Relaxed crystal structures

Bi6Ti3WO18 (P1), relaxed in r2SCAN:
{"group": "P1", "cell": {"a": 5.373, "b": 5.421, "c": 12.895, "alpha": 89.83, "beta": 78.21, "gamma": 90}, "sites": [["Bi", "1a", 0, 0, 0], ["Bi", "1a", 0.0567, 0.4991, 0.7978], ["Bi", "1a", 0.3122, 0.501, 0.387], ["Bi", "1a", 0.4601, 0.4882, 1.0023], ["Bi", "1a", 0.5986, -0.0168, 0.7968], ["Bi", "1a", 0.7931, 0.9954, 0.3849], ["Ti", "1a", 0.3756, 0.0513, 0.2213], ["Ti", "1a", 0.705, 0.5384, 0.5743], ["Ti", "1a", 0.8837, 0.5477, 0.222], ["W", "1a", 0.2075, 0.0495, 0.575], ["O", "1a", 0.0083, 0.8006, 0.5386], ["O", "1a", 0.0698, 0.0593, 0.7163], ["O", "1a", 0.0792, 0.287, 0.267], ["O", "1a", 0.1332, 0.7889, 0.2675], ["O", "1a", 0.2731, 0.2633, 0.9012], ["O", "1a", 0.2907, 0.7648, 0.9002], ["O", "1a", 0.3545, 0.0924, 0.4117], ["O", "1a", 0.3978, 0.0603, 0.0836], ["O", "1a", 0.4063, 0.3552, 0.5812], ["O", "1a", 0.4865, 0.8639, 0.5806], ["O", "1a", 0.5734, 0.3615, 0.239], ["O", "1a", 0.6662, 0.8619, 0.2383], ["O", "1a", 0.699, 0.5808, 0.7154], ["O", "1a", 0.7143, 0.5926, 0.411], ["O", "1a", 0.7762, 0.2651, 0.8999], ["O", "1a", 0.7934, 0.7679, 0.9001], ["O", "1a", 0.946, 0.2905, 0.5419], ["O", "1a", 0.9983, 0.5491, 0.0844]]}
